Relaxed structures: Pnma Pd3B(010) on Pmc21 AlGaN2(010) [wurtzite (10-10)]

3 cells of Pd3B(010) on 5 of AlGaN2(010), with [001] along [001]; the film is strained by +4.9% and −4.3% in the plane and −0.3% along its normal. The learned potential PET-MAD placed the film on the substrate, for up to three pairs of terminations. DFT then relaxed up to 6 Å on each side of the interface, with the rest of the substrate held and the rest of the film rigid, and the same atoms of each slab alone.

The interface (40 Al, 24 B, 40 Ga, 80 N and 72 Pd atoms), relaxed in r2SCAN+rVV10:
256
Lattice="0 5.0877 0 -15.7073 0 0 0 0 50.4" pbc="T T F"
N -12.566 1.965 7.501
N -9.424 1.965 7.501
N -6.283 1.965 7.501
N -3.141 1.965 7.501
N 0 1.965 7.501
Ga -12.566 0.17 7.715
Ga -9.425 0.17 7.715
Ga -6.283 0.17 7.715
Ga -3.142 0.17 7.715
Ga 0 0.17 7.715
Al -14.135 2.531 8.264
Al -10.994 2.531 8.264
Al -7.853 2.531 8.264
Al -4.711 2.531 8.264
Al -1.57 2.531 8.264
N -14.136 4.422 8.37
N -10.995 4.422 8.37
N -7.853 4.422 8.37
N -4.712 4.422 8.37
N -1.57 4.422 8.37
N -14.137 1.895 10.105
N -10.995 1.895 10.105
N -7.854 1.895 10.105
N -4.713 1.895 10.105
N -1.571 1.895 10.105
Al -14.136 0.012 10.189
Al -10.995 0.012 10.189
Al -7.854 0.012 10.189
Al -4.712 0.012 10.189
Al -1.571 0.012 10.189
Ga -12.566 2.53 11.033
Ga -9.425 2.53 11.033
Ga -6.283 2.53 11.033
Ga -3.142 2.53 11.033
Ga -0.001 2.53 11.033
N -12.566 4.499 11.015
N -9.425 4.499 11.015
N -6.283 4.499 11.015
N -3.142 4.499 11.015
N 0 4.499 11.015
Ga -12.566 0.002 12.873
Ga -9.424 0.002 12.873
Ga -6.283 0.002 12.873
Ga -3.142 0.002 12.873
Ga 0 0.002 12.873
N -12.566 1.963 12.902
N -9.424 1.963 12.902
N -6.283 1.963 12.902
N -3.142 1.963 12.902
N 0 1.963 12.902
Al -14.137 2.544 13.774
Al -10.995 2.544 13.774
Al -7.854 2.544 13.774
Al -4.712 2.544 13.774
Al -1.571 2.544 13.774
N -14.137 4.433 13.811
N -10.995 4.433 13.811
N -7.854 4.433 13.811
N -4.712 4.433 13.811
N -1.571 4.433 13.811
N -14.137 1.889 15.539
N -10.995 1.889 15.539
N -7.854 1.889 15.539
N -4.712 1.889 15.539
N -1.571 1.889 15.539
Al -14.137 0 15.576
Al -10.995 0 15.576
Al -7.854 0 15.576
Al -4.712 0 15.576
Al -1.571 0 15.576
N -12.566 4.507 16.448
N -9.424 4.507 16.448
N -6.283 4.507 16.448
N -3.142 4.507 16.448
N 0 4.507 16.448
Ga -12.566 2.546 16.477
Ga -9.424 2.546 16.477
Ga -6.283 2.546 16.477
Ga -3.142 2.546 16.477
Ga 0 2.546 16.477
Ga -12.566 0.002 18.308
Ga -9.424 0.002 18.308
Ga -6.283 0.002 18.308
Ga -3.142 0.002 18.308
Ga 0 0.002 18.308
N -12.566 1.963 18.337
N -9.424 1.963 18.337
N -6.283 1.963 18.337
N -3.142 1.963 18.337
N 0 1.963 18.337
Al -14.137 2.544 19.209
Al -10.995 2.544 19.209
Al -7.854 2.544 19.209
Al -4.712 2.544 19.209
Al -1.571 2.544 19.209
N -14.137 4.433 19.246
N -10.995 4.433 19.246
N -7.854 4.433 19.246
N -4.712 4.433 19.246
N -1.571 4.433 19.246
Al -14.137 0 21.011
Al -10.995 0 21.011
Al -7.854 0 21.011
Al -4.712 0 21.011
Al -1.571 0 21.011
N -14.137 1.889 20.974
N -10.995 1.889 20.974
N -7.854 1.889 20.974
N -4.712 1.889 20.974
N -1.571 1.889 20.974
Ga -12.566 2.546 21.912
Ga -9.424 2.546 21.912
Ga -6.283 2.546 21.912
Ga -3.142 2.546 21.912
Ga 0 2.546 21.912
N -12.566 4.507 21.883
N -9.424 4.507 21.883
N -6.283 4.507 21.883
N -3.142 4.507 21.883
N 0 4.507 21.883
Ga -9.422 0.006 23.732
Ga -6.286 0.009 23.731
Ga -3.144 0 23.734
Ga -0.004 0.001 23.727
Ga -12.568 5.087 23.734
N -12.566 1.958 23.776
N -9.424 1.964 23.779
N -6.289 1.966 23.778
N -3.144 1.958 23.773
N -0.003 1.956 23.772
Al -14.143 2.543 24.643
Al -10.997 2.547 24.641
Al -1.571 2.542 24.647
Al -4.713 2.55 24.639
N -14.143 4.428 24.638
N -10.989 4.432 24.649
N -4.721 4.435 24.65
N -1.571 4.428 24.639
Al -7.856 2.561 24.656
N -7.854 4.448 24.663
Al -7.852 0.017 26.429
N -14.151 1.853 26.422
N -11.007 1.862 26.429
N -7.856 1.904 26.445
N -4.711 1.873 26.418
N -1.566 1.854 26.424
Al -10.996 5.05 26.424
Al -14.158 5.052 26.415
Al -4.715 5.064 26.424
Al -1.561 5.052 26.416
N -12.58 4.404 27.146
N -3.141 4.418 27.16
N -0.005 4.419 27.214
N -9.42 4.465 27.258
N -6.289 4.494 27.274
Ga -12.592 2.505 27.353
Ga -9.435 2.531 27.407
Ga -3.133 2.507 27.355
Ga -0.007 2.507 27.414
Ga -6.272 2.563 27.396
Pd -10.378 0.606 29.011
Pd -5.626 0.672 29.04
Pd -15.694 0.386 29.06
Pd -7.991 4.362 29.106
Pd -12.936 4.724 29.169
Pd -2.771 4.686 29.193
Pd -13.537 2.131 30.028
Pd -3.165 2.078 29.987
Pd -0.491 2.989 30.144
Pd -8.296 1.917 30.221
Pd -10.914 3.088 30.225
Pd -5.708 3.191 30.208
B -1.354 1.039 30.472
B -11.748 1.095 30.512
B -14.37 4.039 30.597
B -9.084 3.909 30.735
B -6.456 1.267 30.79
B -3.848 3.916 30.762
Pd -10.111 0.431 31.718
Pd -15.313 0.509 31.686
Pd -4.786 0.474 31.706
Pd -7.445 4.713 31.76
Pd -2.174 4.699 31.767
Pd -12.724 4.752 31.769
Pd -12.039 2.203 32.727
Pd -1.568 2.174 32.727
Pd -14.664 3.021 32.707
Pd -9.406 2.982 32.738
Pd -4.17 3.004 32.736
Pd -6.779 2.179 32.752
Pd -13.906 0.559 34.115
Pd -8.67 0.559 34.115
Pd -3.434 0.559 34.115
B -10.513 1.601 34.117
B -5.277 1.601 34.117
B -0.041 1.601 34.117
B -13.133 3.589 34.113
B -7.898 3.589 34.113
B -2.662 3.589 34.113
Pd -11.29 4.655 34.117
Pd -6.055 4.655 34.117
Pd -0.819 4.655 34.117
Pd -12.029 2.228 35.477
Pd -6.793 2.228 35.477
Pd -1.557 2.228 35.477
Pd -14.652 3.019 35.474
Pd -9.416 3.019 35.474
Pd -4.18 3.019 35.474
Pd -15.351 0.474 36.546
Pd -10.115 0.474 36.546
Pd -4.88 0.474 36.546
Pd -12.729 4.771 36.548
Pd -7.493 4.771 36.548
Pd -2.257 4.771 36.548
B -11.63 1.097 37.907
B -6.394 1.097 37.907
B -1.159 1.097 37.907
Pd -13.473 2.141 37.907
Pd -8.238 2.141 37.907
Pd -3.002 2.141 37.907
Pd -10.855 3.13 37.906
Pd -5.619 3.13 37.906
Pd -0.384 3.13 37.906
B -14.249 4.2 37.907
B -9.013 4.2 37.907
B -3.777 4.2 37.907
Pd -15.347 0.498 39.278
Pd -10.112 0.498 39.278
Pd -4.876 0.498 39.278
Pd -12.728 4.787 39.277
Pd -7.492 4.787 39.277
Pd -2.256 4.787 39.277
Pd -12.045 2.236 40.272
Pd -6.81 2.236 40.272
Pd -1.574 2.236 40.272
Pd -14.664 3.052 40.272
Pd -9.428 3.052 40.272
Pd -4.192 3.052 40.272
B -10.477 1.663 41.609
B -5.242 1.663 41.609
B -0.006 1.663 41.609
B -13.096 3.627 41.61
B -7.86 3.627 41.61
B -2.625 3.627 41.61
Pd -13.91 0.556 41.75
Pd -8.674 0.556 41.75
Pd -3.438 0.556 41.75
Pd -11.293 4.733 41.752
Pd -6.058 4.733 41.752
Pd -0.822 4.733 41.752
Pd -12.015 2.251 42.928
Pd -6.779 2.251 42.928
Pd -1.543 2.251 42.928
Pd -14.633 3.038 42.929
Pd -9.397 3.038 42.929
Pd -4.161 3.038 42.929

The strained slab of Pnma Pd3B(010) alone (24 B and 72 Pd atoms), relaxed in r2SCAN+rVV10:
96
Lattice="0 5.0877 0 -15.7073 0 0 0 0 26.88" pbc="T T F"
Pd -11.062 0.61 6.494
Pd -5.824 0.608 6.495
Pd -0.585 0.612 6.494
Pd -13.677 4.537 6.494
Pd -8.443 4.543 6.495
Pd -3.203 4.542 6.495
Pd -13.637 1.948 7.619
Pd -8.401 1.953 7.621
Pd -3.164 1.951 7.621
Pd -11.02 3.2 7.619
Pd -5.782 3.198 7.619
Pd -0.546 3.2 7.619
B -11.771 1.308 8.203
B -6.536 1.307 8.203
B -1.298 1.308 8.203
B -14.387 3.841 8.203
B -9.154 3.844 8.202
B -3.917 3.844 8.202
Pd -15.357 0.427 9.151
Pd -10.121 0.429 9.15
Pd -4.885 0.428 9.15
Pd -12.74 4.723 9.152
Pd -7.503 4.722 9.151
Pd -2.268 4.722 9.152
Pd -12.061 2.172 10.189
Pd -6.825 2.172 10.189
Pd -1.59 2.171 10.189
Pd -14.681 2.98 10.187
Pd -9.446 2.98 10.187
Pd -4.21 2.981 10.187
Pd -13.947 0.535 11.566
Pd -8.711 0.535 11.566
Pd -3.475 0.535 11.566
B -10.554 1.577 11.567
B -5.318 1.577 11.567
B -0.082 1.577 11.567
B -13.174 3.564 11.563
B -7.939 3.564 11.563
B -2.703 3.564 11.563
Pd -11.331 4.63 11.567
Pd -6.096 4.63 11.567
Pd -0.86 4.63 11.567
Pd -12.07 2.204 12.927
Pd -6.834 2.204 12.927
Pd -1.598 2.204 12.927
Pd -14.693 2.994 12.924
Pd -9.457 2.994 12.924
Pd -4.221 2.994 12.924
Pd -15.392 0.45 13.996
Pd -10.156 0.45 13.996
Pd -4.92 0.45 13.996
Pd -12.77 4.747 13.998
Pd -7.534 4.747 13.998
Pd -2.298 4.747 13.998
B -11.671 1.073 15.358
B -6.435 1.073 15.358
B -1.2 1.073 15.358
Pd -13.514 2.117 15.357
Pd -8.279 2.117 15.357
Pd -3.043 2.117 15.357
Pd -10.896 3.106 15.356
Pd -5.66 3.106 15.356
Pd -0.424 3.106 15.356
B -14.29 4.176 15.358
B -9.054 4.176 15.358
B -3.818 4.176 15.358
Pd -15.388 0.474 16.728
Pd -10.152 0.474 16.728
Pd -4.917 0.474 16.728
Pd -12.769 4.763 16.727
Pd -7.533 4.763 16.727
Pd -2.297 4.763 16.727
Pd -12.086 2.212 17.722
Pd -6.851 2.212 17.722
Pd -1.615 2.212 17.722
Pd -14.705 3.028 17.722
Pd -9.469 3.028 17.722
Pd -4.233 3.028 17.722
B -10.518 1.639 19.059
B -5.282 1.639 19.059
B -0.047 1.639 19.059
B -13.137 3.603 19.06
B -7.901 3.603 19.06
B -2.666 3.603 19.06
Pd -13.951 0.532 19.2
Pd -8.715 0.532 19.2
Pd -3.479 0.532 19.2
Pd -11.334 4.708 19.202
Pd -6.098 4.708 19.202
Pd -0.863 4.708 19.202
Pd -12.056 2.226 20.378
Pd -6.82 2.226 20.378
Pd -1.584 2.226 20.378
Pd -14.673 3.013 20.379
Pd -9.438 3.013 20.379
Pd -4.202 3.013 20.379
